Relaxed crystal structures

BaO (P63/mmc), relaxed in r2SCAN0:
{"group": "P6_3/mmc", "cell": {"a": 3.771, "c": 6.592}, "sites": [["Ba", "2c", "1/3", "2/3", 0.25], ["O", "2a", 0, 0, 0]]}

Ba3Zr2O7 (I4/mmm), relaxed in r2SCAN0:
{"group": "I4/mmm", "cell": {"a": 4.182, "c": 21.759}, "sites": [["Ba", "2a", 0, 0, 0], ["Ba", "4e", 0, 0, 0.1861], ["Zr", "4e", 0, 0, 0.4028], ["O", "2b", 0, 0, 0.5], ["O", "4e", 0, 0, 0.3073], ["O", "8g", 0, 0.5, 0.0962]]}

Ba2CuScO4 (P4/mmm), relaxed in r2SCAN0:
{"group": "P4/mmm", "cell": {"a": 4.114, "c": 7.944}, "sites": [["Ba", "2g", 0, 0, 0.2687], ["Cu", "1c", 0.5, 0.5, 0], ["Sc", "1d", 0.5, 0.5, 0.5], ["O", "2e", 0, 0.5, 0.5], ["O", "2h", 0.5, 0.5, 0.2243]]}

BaZnO2 (P3121), relaxed in r2SCAN0:
{"group": "P3_121", "cell": {"a": 5.861, "c": 6.695}, "sites": [["Ba", "3a", 0.346, 0, "1/3"], ["Zn", "3b", 0.4189, 0, "5/6"], ["O", "6c", 0.1277, 0.7041, 0.9591]]}
